Relaxed structures: Fm-3m Al(100) on F-43m InP(100)

9 cells of Al(100) on 4 of InP(100), with [01-1] along [01-1]; the film is strained by −1.4% and −1.4% in the plane and +1.7% along its normal. The learned potential PET-MAD placed the film on the substrate, for up to three pairs of terminations. DFT then relaxed up to 6 Å on each side of the interface, with the rest of the substrate held and the rest of the film rigid, and the same atoms of each slab alone.

The interface (Al54In32P32), relaxed in r2SCAN+rVV10:
118
Lattice="0 8.3241 0 -8.3241 0 0 0 0 50.4" pbc="T T F"
P -4.158 2.026 7.474
P -8.32 6.188 7.474
In -5.768 2.087 9.297
In -2.56 2.091 9.307
In -1.606 6.25 9.297
In -6.722 6.253 9.307
P -6.248 0.008 10.708
P -2.081 0.005 10.705
P -6.243 4.167 10.705
P -2.086 4.17 10.708
In -0.003 0.025 12.204
In -0.002 4.137 12.199
In -4.165 4.187 12.204
In -4.164 8.3 12.199
P -4.162 2.081 13.668
P 0 2.081 13.668
P -4.162 6.243 13.668
P 0 6.243 13.668
In -6.243 2.081 15.139
In -2.081 2.081 15.139
In -6.243 6.243 15.139
In -2.081 6.243 15.139
P -6.243 0 16.611
P -2.081 0 16.611
P -6.243 4.162 16.611
P -2.081 4.162 16.611
In -4.162 0 18.082
In 0 0 18.082
In -4.162 4.162 18.082
In 0 4.162 18.082
P -4.162 2.081 19.554
P 0 2.081 19.554
P -4.162 6.243 19.554
P 0 6.243 19.554
In -6.243 2.081 21.025
In -2.081 2.081 21.025
In -6.243 6.243 21.025
In -2.081 6.243 21.025
P -6.243 0 22.497
P -2.081 0 22.497
P -6.243 4.162 22.497
P -2.081 4.162 22.497
In -4.162 0 23.968
In 0 0 23.968
In -4.162 4.162 23.968
In 0 4.162 23.968
P -4.162 2.081 25.44
P 0 2.081 25.44
P -4.162 6.243 25.44
P 0 6.243 25.44
In -6.269 2.081 26.934
In -2.054 2.081 26.935
In -6.218 6.245 26.904
In -2.106 6.244 26.904
P -6.273 4.188 28.39
P -2.052 4.187 28.391
P -6.274 8.3 28.391
P -2.052 8.301 28.392
In -4.163 0.269 29.8
In -4.163 3.891 29.798
In 0 4.562 29.934
In -0.001 7.933 29.938
P -8.323 2.085 30.964
P -4.16 6.243 31.324
Al -4.161 2.082 31.954
Al -6.662 2.05 32.583
Al -1.66 2.051 32.584
Al -8.32 4.737 32.739
Al -8.32 7.671 32.738
Al -5.597 4.704 32.76
Al -2.72 4.705 32.76
Al -5.601 7.731 32.766
Al -2.716 7.731 32.766
Al -4.158 0.71 34.742
Al -4.158 3.398 34.743
Al -6.928 6.214 34.734
Al -1.387 6.214 34.734
Al -4.158 6.214 34.819
Al -6.956 0.678 34.878
Al -1.36 0.678 34.877
Al -6.953 3.428 34.877
Al -1.363 3.428 34.877
Al -5.549 2.052 36.845
Al -2.767 2.053 36.845
Al -8.32 4.835 36.837
Al -5.545 4.82 36.816
Al -2.77 4.821 36.816
Al -8.32 7.595 36.838
Al -5.545 7.608 36.816
Al -2.77 7.608 36.816
Al -8.32 2.053 36.858
Al -6.932 0.665 38.82
Al -4.158 0.665 38.82
Al -1.383 0.665 38.82
Al -6.932 3.439 38.82
Al -4.158 3.439 38.82
Al -1.383 3.439 38.82
Al -6.932 6.214 38.82
Al -4.158 6.214 38.82
Al -1.383 6.214 38.82
Al -8.322 2.051 40.857
Al -5.547 2.051 40.857
Al -2.772 2.051 40.857
Al -8.322 4.826 40.857
Al -5.547 4.826 40.857
Al -2.772 4.826 40.857
Al -8.322 7.6 40.857
Al -5.547 7.6 40.857
Al -2.772 7.6 40.857
Al -6.934 0.662 42.907
Al -4.159 0.662 42.907
Al -1.385 0.662 42.907
Al -6.934 3.437 42.907
Al -4.159 3.437 42.907
Al -1.385 3.437 42.907
Al -6.934 6.212 42.907
Al -4.159 6.212 42.907
Al -1.385 6.212 42.907

The strained slab of Fm-3m Al(100) alone (Al54), relaxed in r2SCAN+rVV10:
54
Lattice="0 8.3241 0 -8.3241 0 0 0 0 24" pbc="T T F"
Al -8.316 2.054 7.103
Al -5.542 2.054 7.103
Al -2.767 2.054 7.103
Al -8.316 4.829 7.103
Al -5.542 4.829 7.103
Al -2.767 4.829 7.103
Al -8.316 7.604 7.103
Al -5.542 7.604 7.103
Al -2.767 7.604 7.103
Al -6.929 0.667 9.082
Al -4.154 0.667 9.082
Al -1.38 0.667 9.082
Al -6.929 3.442 9.082
Al -4.154 3.442 9.082
Al -1.38 3.442 9.082
Al -6.929 6.217 9.082
Al -4.154 6.217 9.082
Al -1.38 6.217 9.082
Al -8.316 2.055 11.002
Al -5.542 2.055 11.002
Al -2.767 2.055 11.002
Al -8.316 4.829 11.002
Al -5.542 4.829 11.002
Al -2.767 4.829 11.002
Al -8.316 7.604 11.002
Al -5.542 7.604 11.002
Al -2.767 7.604 11.002
Al -6.929 0.668 13.018
Al -4.154 0.668 13.018
Al -1.38 0.668 13.018
Al -6.929 3.442 13.018
Al -4.154 3.442 13.018
Al -1.38 3.442 13.018
Al -6.929 6.217 13.018
Al -4.154 6.217 13.018
Al -1.38 6.217 13.018
Al -8.319 2.054 15.055
Al -5.544 2.054 15.055
Al -2.769 2.054 15.055
Al -8.319 4.829 15.055
Al -5.544 4.829 15.055
Al -2.769 4.829 15.055
Al -8.319 7.603 15.055
Al -5.544 7.603 15.055
Al -2.769 7.603 15.055
Al -6.931 0.665 17.105
Al -4.156 0.665 17.105
Al -1.381 0.665 17.105
Al -6.931 3.44 17.105
Al -4.156 3.44 17.105
Al -1.381 3.44 17.105
Al -6.931 6.215 17.105
Al -4.156 6.215 17.105
Al -1.381 6.215 17.105

The interface (Al54In32P32), relaxed in r2SCAN+rVV10:
118
Lattice="0 8.3241 0 -8.3241 0 0 0 0 48" pbc="T T F"
In -0.001 0.005 6.943
In -4.163 4.167 6.943
P -4.161 1.784 7.149
P -8.323 5.946 7.149
P 0.001 2.387 7.151
P -4.161 6.549 7.151
In -6.242 2.08 8.704
In -2.084 2.08 8.704
In -6.247 6.242 8.704
In -2.08 6.242 8.704
P -6.236 4.16 10.192
P -2.088 4.161 10.192
P -6.25 8.323 10.192
P -2.074 8.322 10.192
In -4.162 0 11.655
In 0 0 11.655
In -4.162 4.162 11.655
In 0 4.162 11.655
P -4.162 2.081 13.127
P 0 2.081 13.127
P -4.162 6.243 13.127
P 0 6.243 13.127
In -6.243 2.081 14.598
In -2.081 2.081 14.598
In -6.243 6.243 14.598
In -2.081 6.243 14.598
P -6.243 0 16.07
P -2.081 0 16.07
P -6.243 4.162 16.07
P -2.081 4.162 16.07
In -4.162 0 17.541
In 0 0 17.541
In -4.162 4.162 17.541
In 0 4.162 17.541
P -4.162 2.081 19.013
P 0 2.081 19.013
P -4.162 6.243 19.013
P 0 6.243 19.013
In -6.243 2.081 20.484
In -2.081 2.081 20.484
In -6.243 6.243 20.484
In -2.081 6.243 20.484
P -6.243 0 21.956
P -2.081 0 21.956
P -6.243 4.162 21.956
P -2.081 4.162 21.956
In -4.162 0 23.427
In 0 0 23.427
In -4.162 4.162 23.427
In 0 4.162 23.427
P -4.161 2.079 24.907
P 0 2.099 24.882
P -4.161 6.245 24.907
P 0 6.224 24.882
In -6.256 2.123 26.368
In -2.067 2.122 26.369
In -6.256 6.199 26.368
In -2.067 6.199 26.369
P -6.401 8.323 27.773
P -1.921 8.323 27.773
P -6.176 4.161 27.895
P -2.143 4.161 27.895
In -4.161 8.32 29.031
Al -8.323 8.321 29.232
In -8.321 4.159 29.395
Al -5.507 4.159 30.213
Al -2.809 4.159 30.214
Al -6.96 1.774 30.931
Al -1.355 1.775 30.932
Al -6.96 6.543 30.932
Al -1.355 6.542 30.932
Al -4.158 1.865 30.977
Al -4.158 6.452 30.978
Al -5.543 8.32 32.779
Al -2.772 8.32 32.779
Al -8.319 8.319 32.864
Al -8.319 2.806 33.061
Al -5.551 2.824 33.065
Al -2.763 2.824 33.065
Al -8.319 5.508 33.061
Al -5.551 5.491 33.065
Al -2.763 5.491 33.065
Al -6.932 1.375 34.977
Al -4.157 1.373 34.964
Al -1.383 1.375 34.977
Al -6.936 4.157 35.048
Al -4.157 4.157 35.045
Al -1.378 4.157 35.048
Al -6.932 6.938 34.977
Al -4.157 6.941 34.964
Al -1.383 6.938 34.977
Al -8.319 2.77 36.974
Al -5.545 2.77 36.974
Al -2.77 2.77 36.974
Al -8.319 5.544 36.974
Al -5.545 5.544 36.974
Al -2.77 5.544 36.974
Al -8.319 8.319 36.974
Al -5.545 8.319 36.974
Al -2.77 8.319 36.974
Al -6.934 1.381 39.011
Al -4.159 1.381 39.011
Al -1.385 1.381 39.011
Al -6.934 4.156 39.011
Al -4.159 4.156 39.011
Al -1.385 4.156 39.011
Al -6.934 6.931 39.011
Al -4.159 6.931 39.011
Al -1.385 6.931 39.011
Al -8.321 2.767 41.061
Al -5.546 2.767 41.061
Al -2.771 2.767 41.061
Al -8.321 5.542 41.061
Al -5.546 5.542 41.061
Al -2.771 5.542 41.061
Al -8.321 8.316 41.061
Al -5.546 8.316 41.061
Al -2.771 8.316 41.061
